Relaxed structures: Ima2 Ba2In2O5(100) on Pm-3m SrTiO3(100)

2 cells of Ba2In2O5(100) on 5 of SrTiO3(100), with [011] along [012]; the film is strained by +3.5% and +1.0% in the plane and −1.9% along its normal. The learned potential PET-MAD placed the film on the substrate, for up to three pairs of terminations. DFT then relaxed up to 6 Å on each side of the interface, with the rest of the substrate held and the rest of the film rigid, and the same atoms of each slab alone.

The interface (24 Ba, 24 In, 135 O, 25 Sr and 25 Ti atoms), relaxed in r2SCAN+rVV10:
233
Lattice="3.902 7.804 0 -7.804 3.902 0 0 0 57.6" pbc="T T F"
O -1.954 1.948 6.778
O -5.856 5.85 6.778
O -1.954 5.85 6.778
O 1.948 5.85 6.778
O -1.954 9.752 6.778
Sr -7.8 3.904 6.986
Sr -3.898 3.904 6.986
Sr 0.004 3.904 6.986
Sr -3.898 7.806 6.986
Sr 0.004 7.806 6.986
O -0.001 1.949 8.724
Ti -1.95 1.952 8.678
O -5.854 3.9 8.723
O -1.952 3.9 8.723
O 1.95 3.9 8.723
Ti -5.852 5.854 8.678
O -3.903 5.851 8.724
Ti -1.95 5.854 8.678
O -0.001 5.851 8.724
Ti 1.952 5.854 8.678
O -1.952 7.802 8.723
O 1.95 7.802 8.723
O -3.903 9.753 8.724
Ti -1.95 9.756 8.678
O -0.001 9.753 8.724
O -1.952 1.949 10.689
Sr -7.802 3.903 10.732
Sr -3.9 3.903 10.732
Sr 0.002 3.903 10.732
O -5.854 5.851 10.689
O -1.952 5.851 10.689
O 1.95 5.851 10.689
Sr -3.9 7.805 10.732
Sr 0.002 7.805 10.732
O -1.952 9.753 10.689
O -3.902 1.951 12.624
Ti -1.951 1.951 12.624
O 0 1.951 12.624
O -5.853 3.902 12.624
O -1.951 3.902 12.624
O 1.951 3.902 12.624
Ti -5.853 5.853 12.624
O -3.902 5.853 12.624
Ti -1.951 5.853 12.624
O 0 5.853 12.624
Ti 1.951 5.853 12.624
O -1.951 7.804 12.624
O 1.951 7.804 12.624
O -3.902 9.755 12.624
Ti -1.951 9.755 12.624
Sr 0 0 14.575
O -1.951 1.951 14.575
Sr -3.902 3.902 14.575
Sr 0 3.902 14.575
O -5.853 5.853 14.575
O -1.951 5.853 14.575
O 1.951 5.853 14.575
Sr -3.902 7.804 14.575
Sr 0 7.804 14.575
O -1.951 9.755 14.575
O -3.902 1.951 16.526
Ti -1.951 1.951 16.526
O 0 1.951 16.526
O -5.853 3.902 16.526
O -1.951 3.902 16.526
O 1.951 3.902 16.526
Ti -5.853 5.853 16.526
O -3.902 5.853 16.526
Ti -1.951 5.853 16.526
O 0 5.853 16.526
Ti 1.951 5.853 16.526
O -1.951 7.804 16.526
O 1.951 7.804 16.526
O -3.902 9.755 16.526
Ti -1.951 9.755 16.526
Sr 0 0 18.477
O -1.951 1.951 18.477
Sr -3.902 3.902 18.477
Sr 0 3.902 18.477
O -5.853 5.853 18.477
O -1.951 5.853 18.477
O 1.951 5.853 18.477
Sr -3.902 7.804 18.477
Sr 0 7.804 18.477
O -1.951 9.755 18.477
O -3.92 1.972 20.359
O -5.866 3.873 20.434
Ti -1.979 5.85 20.413
O -3.897 5.853 20.367
Ti 1.968 5.853 20.432
O -1.933 7.82 20.402
O 1.945 7.81 20.353
O -3.866 9.733 20.415
Ti -1.953 9.744 20.36
Ti -1.981 1.92 20.459
O -0.008 1.949 20.488
O -1.956 3.932 20.489
Ti -5.858 5.818 20.489
O -0.005 5.851 20.468
O -5.85 7.798 20.472
Sr -0.002 3.876 22.269
O 2.078 5.986 22.305
Sr -3.974 7.742 22.34
Sr 0.024 7.727 22.294
Sr -0.034 0.073 22.448
O -2.132 1.878 22.353
Sr -3.906 3.89 22.373
O -5.728 5.726 22.387
O -2.103 6.052 22.415
O -1.799 9.708 22.485
O -1.918 3.939 24.023
O 0.054 5.839 23.988
O -0.012 2.026 24.081
O 1.885 3.88 24.102
O -3.838 9.667 24.204
Ti 2.078 5.687 24.26
Ti -2.065 5.779 24.306
Ti -1.973 9.736 24.281
Ti -2.097 1.937 24.418
O 1.839 7.876 24.373
O -3.895 5.869 24.52
O -5.946 3.876 24.591
Ti -5.885 5.768 24.554
O -3.956 2.041 24.658
O -1.748 7.82 24.748
In -0.166 3.728 25.535
In 0.146 7.256 25.705
O 1.828 5.941 26.061
O -1.67 2.341 26.188
O -1.205 5.44 26.183
O -6.374 6.328 26.283
Ba -0.368 0.195 27.18
Ba -4.091 2.782 27.566
O 0.157 8.013 27.583
O -2.883 9.745 27.634
Ba -2.443 7.134 27.776
Ba 1.614 4.721 28.139
O -3.316 4.822 29.39
O -2.345 1.976 29.584
O 2.528 6.763 29.56
O -4.293 7.662 29.609
In 0.587 7.791 29.693
In -3.197 9.766 29.715
O 0.599 2.879 29.83
In -1.371 3.831 29.809
O -0.363 5.724 29.765
In -5.258 5.755 29.847
O -6.164 3.899 29.899
O -1.367 8.656 30.047
Ba -0.444 0.865 31.476
Ba -4.165 2.879 31.476
Ba 1.688 4.83 31.476
Ba -2.395 6.718 31.476
O -1.724 3.866 31.932
O -4.963 6.059 31.932
O 0.89 8.01 31.932
O -3.675 9.719 31.932
O 0.176 1.994 33.793
O -5.341 3.401 33.792
In -0.902 3.798 33.793
O 0.512 5.352 33.792
In -5.568 5.489 33.793
In 0.285 7.44 33.793
O -1.775 7.847 33.793
In -2.853 9.651 33.793
O -1.728 3.868 35.653
O -4.96 6.058 35.652
O 0.893 8.009 35.652
O -3.679 9.721 35.653
Ba -0.446 0.865 36.11
Ba -4.163 2.875 36.107
Ba 1.69 4.826 36.107
Ba -2.397 6.718 36.11
O 0.591 2.854 37.746
O -6.183 3.846 37.74
O -0.33 5.797 37.74
O -1.36 8.707 37.746
In -1.34 3.858 37.887
In -5.242 5.807 37.886
In 0.611 7.758 37.886
In -3.291 9.711 37.887
O -2.281 1.895 38.032
O -3.31 4.804 38.026
O 2.543 6.755 38.026
O -4.232 7.748 38.032
Ba -0.263 0.928 39.664
Ba -4.346 2.816 39.663
Ba 1.507 4.766 39.663
Ba -2.214 6.781 39.664
O -1.061 4.108 40.12
O -5.626 5.817 40.12
O 0.227 7.768 40.12
O -3.012 9.961 40.12
O -1.439 1.45 41.979
In -1.666 3.538 41.98
O -3.726 3.945 41.98
In -4.804 5.749 41.981
O 2.127 5.896 41.98
O -3.39 7.303 41.979
In 1.049 7.7 41.981
In -3.617 9.391 41.98
O -1.058 4.107 43.839
O -5.629 5.819 43.84
O 0.224 7.77 43.84
O -3.009 9.96 43.839
Ba -0.261 0.924 44.294
Ba -4.348 2.816 44.297
Ba 1.505 4.767 44.297
Ba -2.212 6.777 44.294
O -3.329 4.844 45.884
O 2.524 6.795 45.884
O -2.316 1.876 45.971
In -5.236 5.804 45.972
O -4.267 7.729 45.971
In 0.617 7.755 45.972
In -1.28 3.854 46.139
In -3.231 9.707 46.139
O -6.116 3.87 46.202
O -0.263 5.821 46.202
O 0.659 2.832 46.264
O -1.292 8.685 46.264
Ba -4.021 2.958 47.84
Ba 1.832 4.909 47.84
Ba -0.422 0.722 47.96
Ba -2.373 6.575 47.96
O -1.722 3.984 48.16
O -3.673 9.837 48.16
O -4.825 5.885 48.577
O 1.028 7.836 48.577
In -5.899 5.596 50.16
In -0.046 7.547 50.16
O 0.216 1.206 50.812
O -1.735 7.059 50.812

The strained slab of Ima2 Ba2In2O5(100) alone (24 Ba, 24 In and 60 O atoms), relaxed in r2SCAN+rVV10:
108
Lattice="3.902 7.804 0 -7.804 3.902 0 0 0 38.4" pbc="T T F"
O -1.051 5.936 6.602
In -0.951 3.897 6.807
O 2.457 6.895 6.838
In 0.543 7.187 6.786
O -2.446 2.669 7.175
O 0.693 3.085 7.578
Ba -0.597 0.899 8.553
Ba 2.174 4.914 8.629
O 0.136 7.947 8.635
O -3.025 9.467 8.714
Ba -4.395 2.691 8.798
Ba -2.278 6.954 8.901
O -3.314 4.779 10.423
O -2.271 1.917 10.563
O 2.517 6.749 10.627
O -4.287 7.618 10.61
In 0.594 7.718 10.749
In -1.322 3.817 10.814
O -6.17 3.88 10.823
O -0.437 5.75 10.755
In -3.246 9.723 10.76
O 0.585 2.831 10.906
In -5.282 5.773 10.861
O -1.336 8.674 11.065
Ba -0.444 0.839 12.488
Ba -4.165 2.853 12.489
Ba 1.688 4.804 12.489
Ba -2.395 6.692 12.488
O -1.724 3.84 12.944
O -4.963 6.033 12.945
O 0.89 7.984 12.945
O -3.675 9.693 12.944
O 0.176 1.968 14.805
O -5.341 3.375 14.804
In -0.902 3.773 14.806
O 0.512 5.326 14.804
In -5.568 5.463 14.805
In 0.285 7.415 14.805
O -1.775 7.821 14.805
In -2.853 9.626 14.806
O -1.727 3.842 16.665
O -4.96 6.033 16.664
O 0.893 7.984 16.664
O -3.678 9.695 16.665
Ba -0.446 0.84 17.122
Ba -4.163 2.849 17.119
Ba 1.69 4.8 17.119
Ba -2.397 6.693 17.122
O 0.592 2.828 18.758
O -6.183 3.821 18.752
O -0.33 5.772 18.752
O -1.36 8.681 18.758
In -1.34 3.832 18.899
In -5.242 5.781 18.898
In 0.611 7.732 18.898
In -3.291 9.685 18.899
O -2.281 1.869 19.045
O -3.31 4.779 19.039
O 2.543 6.729 19.039
O -4.232 7.722 19.045
Ba -0.263 0.902 20.676
Ba -4.346 2.79 20.676
Ba 1.507 4.741 20.676
Ba -2.214 6.755 20.676
O -1.061 4.082 21.132
O -5.626 5.791 21.132
O 0.227 7.742 21.132
O -3.012 9.935 21.132
O -1.439 1.424 22.992
In -1.666 3.513 22.992
O -3.726 3.919 22.992
In -4.804 5.724 22.993
O 2.127 5.87 22.992
O -3.39 7.277 22.992
In 1.049 7.675 22.993
In -3.617 9.365 22.992
O -1.058 4.082 24.852
O -5.629 5.793 24.853
O 0.224 7.744 24.853
O -3.009 9.935 24.852
Ba -0.261 0.898 25.307
Ba -4.348 2.791 25.31
Ba 1.505 4.742 25.31
Ba -2.212 6.751 25.307
O -3.329 4.819 26.896
O 2.524 6.769 26.896
O -2.315 1.851 26.984
In -5.235 5.779 26.985
O -4.266 7.704 26.984
In 0.618 7.729 26.985
O -6.116 3.844 27.215
In -1.28 3.828 27.151
O -0.263 5.795 27.215
In -3.231 9.681 27.151
O 0.659 2.806 27.276
O -1.292 8.659 27.276
Ba -4.02 2.932 28.852
Ba 1.833 4.883 28.852
Ba -0.422 0.696 28.972
Ba -2.373 6.549 28.972
O -1.722 3.958 29.172
O -3.673 9.811 29.172
O -4.825 5.86 29.59
O 1.028 7.811 29.59
In -5.899 5.571 31.172
In -0.046 7.522 31.172
O 0.217 1.18 31.824
O -1.734 7.033 31.824

The interface (24 Ba, 24 In, 135 O, 25 Sr and 25 Ti atoms), relaxed in r2SCAN+rVV10:
233
Lattice="3.902 7.804 0 -7.804 3.902 0 0 0 60.48" pbc="T T F"
O -3.856 1.98 7.936
O 0.046 1.979 7.936
O -5.815 3.937 7.929
O -1.913 3.937 7.929
O -3.856 5.881 7.936
O 0.046 5.881 7.936
O -5.815 7.839 7.929
O -1.913 7.839 7.929
O 1.989 7.839 7.929
O -3.856 9.783 7.936
Ti -2.012 1.904 8.023
Ti -5.914 5.806 8.023
Ti -2.012 5.806 8.023
Ti 1.89 5.806 8.023
Ti -2.012 9.708 8.023
Sr -3.937 3.886 9.763
Sr -0.035 3.886 9.763
Sr -3.937 7.787 9.763
Sr -0.035 7.787 9.763
Sr 3.867 7.787 9.763
O -1.932 1.957 9.864
O -5.834 5.859 9.864
O -1.932 5.859 9.864
O 1.97 5.859 9.864
O -1.932 9.761 9.864
Ti -1.994 1.948 11.832
O -3.88 1.952 11.814
O 0.022 1.952 11.814
O -5.825 3.902 11.815
O -1.923 3.902 11.815
Ti -5.896 5.85 11.832
Ti -1.994 5.85 11.832
Ti 1.908 5.85 11.832
O -3.88 5.854 11.814
O 0.022 5.854 11.814
O -5.825 7.804 11.815
O -1.923 7.804 11.815
O 1.979 7.804 11.815
O -3.88 9.756 11.814
Ti -1.994 9.752 11.832
Sr 0 0 13.753
O -1.951 1.951 13.753
Sr -3.902 3.902 13.753
Sr 0 3.902 13.753
O -5.853 5.853 13.753
O -1.951 5.853 13.753
O 1.951 5.853 13.753
Sr -3.902 7.804 13.753
Sr 0 7.804 13.753
O -1.951 9.755 13.753
O -3.902 1.951 15.704
Ti -1.951 1.951 15.704
O 0 1.951 15.704
O -5.853 3.902 15.704
O -1.951 3.902 15.704
O 1.951 3.902 15.704
Ti -5.853 5.853 15.704
O -3.902 5.853 15.704
Ti -1.951 5.853 15.704
O 0 5.853 15.704
Ti 1.951 5.853 15.704
O -1.951 7.804 15.704
O 1.951 7.804 15.704
O -3.902 9.755 15.704
Ti -1.951 9.755 15.704
Sr 0 0 17.655
O -1.951 1.951 17.655
Sr -3.902 3.902 17.655
Sr 0 3.902 17.655
O -5.853 5.853 17.655
O -1.951 5.853 17.655
O 1.951 5.853 17.655
Sr -3.902 7.804 17.655
Sr 0 7.804 17.655
O -1.951 9.755 17.655
O -3.902 1.951 19.606
Ti -1.951 1.951 19.606
O 0 1.951 19.606
O -5.853 3.902 19.606
O -1.951 3.902 19.606
O 1.951 3.902 19.606
Ti -5.853 5.853 19.606
O -3.902 5.853 19.606
Ti -1.951 5.853 19.606
O 0 5.853 19.606
Ti 1.951 5.853 19.606
O -1.951 7.804 19.606
O 1.951 7.804 19.606
O -3.902 9.755 19.606
Ti -1.951 9.755 19.606
O -1.967 1.938 21.537
Sr -3.846 3.905 21.521
Sr -0.024 3.936 21.531
O 1.948 5.848 21.524
O -1.988 5.863 21.533
Sr -3.9 7.812 21.517
Sr 0.014 7.782 21.543
Sr 3.855 7.795 21.515
O -5.822 5.828 21.585
O -1.929 9.787 21.58
O -1.924 3.886 23.443
O 0.002 5.856 23.45
O -3.907 9.788 23.442
O 0.029 1.922 23.492
O 1.934 3.896 23.493
Ti -5.839 5.869 23.472
O -1.959 7.815 23.505
O 1.964 7.805 23.469
Ti -1.956 9.745 23.488
Ti -1.937 1.934 23.56
O -5.833 3.913 23.616
O -3.921 5.846 23.582
Ti -1.925 5.861 23.594
Ti 1.924 5.879 23.568
O -0.017 9.733 23.579
Sr 0.013 0.028 25.248
Sr -3.92 7.88 25.225
Sr -3.796 3.809 25.25
Sr -0.027 3.901 25.328
O -1.864 1.945 25.43
O -1.868 5.764 25.428
O 1.927 5.894 25.443
Sr 0.02 7.801 25.535
O -2.163 9.712 25.509
O -5.998 6.019 25.653
O -4.832 3.811 27.408
In -4.967 5.871 27.49
O -3.776 7.564 27.59
In -2.051 9.681 27.591
O -0.466 8.431 27.89
O -3.271 10.262 29.096
O -1.03 4.054 29.276
Ba 2.164 4.9 29.428
O -5.572 6.127 29.393
Ba -1.889 6.744 29.423
Ba -0.056 1.192 29.631
Ba -3.641 3.083 29.598
O 2.77 6.937 31.229
O -3.898 7.958 31.238
O -1.963 1.982 31.306
O -3.051 5.002 31.344
O -0.996 8.943 31.339
In -2.97 9.92 31.32
In -0.972 4.072 31.39
In -4.973 5.998 31.469
O -0.069 6.062 31.499
O -5.947 4.033 31.557
In 0.895 7.928 31.564
O 0.893 3.069 31.713
Ba -0.145 1.072 33.183
Ba -3.867 3.086 33.183
Ba 1.986 5.037 33.183
Ba -2.096 6.925 33.183
O -1.425 4.073 33.639
O -4.665 6.266 33.639
O 1.188 8.217 33.639
O -3.376 9.926 33.639
O 0.474 2.201 35.5
O -5.042 3.608 35.499
In -0.604 4.005 35.5
O 0.811 5.559 35.499
In -5.27 5.696 35.5
In 0.583 7.647 35.5
O -1.477 8.054 35.5
In -2.555 9.858 35.5
O -1.429 4.075 37.36
O -4.662 6.265 37.359
O 1.191 8.216 37.359
O -3.38 9.928 37.36
Ba -0.148 1.073 37.817
Ba -3.864 3.082 37.814
Ba 1.989 5.033 37.814
Ba -2.099 6.926 37.817
O -5.885 4.053 39.447
O -0.032 6.004 39.447
O 0.89 3.061 39.452
O -1.061 8.914 39.452
In -1.042 4.065 39.593
In -4.944 6.014 39.593
In 0.91 7.965 39.593
In -2.993 9.918 39.593
O -1.983 2.102 39.739
O -3.012 5.011 39.733
O 2.841 6.962 39.733
O -3.934 7.955 39.739
Ba 0.035 1.135 41.371
Ba -4.048 3.023 41.37
Ba 1.805 4.974 41.37
Ba -1.916 6.988 41.371
O -0.763 4.315 41.827
O -5.327 6.024 41.826
O 0.526 7.975 41.826
O -2.714 10.168 41.827
O -1.14 1.657 43.686
In -1.368 3.745 43.687
O -3.428 4.152 43.687
In -4.506 5.956 43.688
O 2.425 6.103 43.687
O -3.091 7.51 43.686
In 1.347 7.907 43.688
In -3.319 9.598 43.687
O -0.76 4.314 45.546
O -5.331 6.026 45.547
O 0.522 7.977 45.547
O -2.711 10.167 45.546
Ba 0.038 1.131 46.001
Ba -4.05 3.023 46.004
Ba 1.803 4.974 46.004
Ba -1.913 6.984 46.001
O -3.03 5.051 47.591
O 2.823 7.002 47.591
O -2.017 2.083 47.678
In -4.937 6.011 47.679
O -3.968 7.936 47.678
In 0.916 7.962 47.679
In -0.981 4.061 47.846
In -2.932 9.914 47.846
O -5.817 4.077 47.909
O 0.035 6.028 47.909
O 0.958 3.039 47.971
O -0.994 8.892 47.971
Ba -3.722 3.165 49.547
Ba 2.131 5.116 49.547
Ba -0.124 0.929 49.667
Ba -2.075 6.782 49.667
O -1.423 4.191 49.867
O -3.375 10.044 49.867
O -4.527 6.092 50.284
O 1.326 8.043 50.284
In -5.601 5.803 51.867
In 0.252 7.755 51.867
O 0.515 1.413 52.519
O -1.436 7.266 52.519
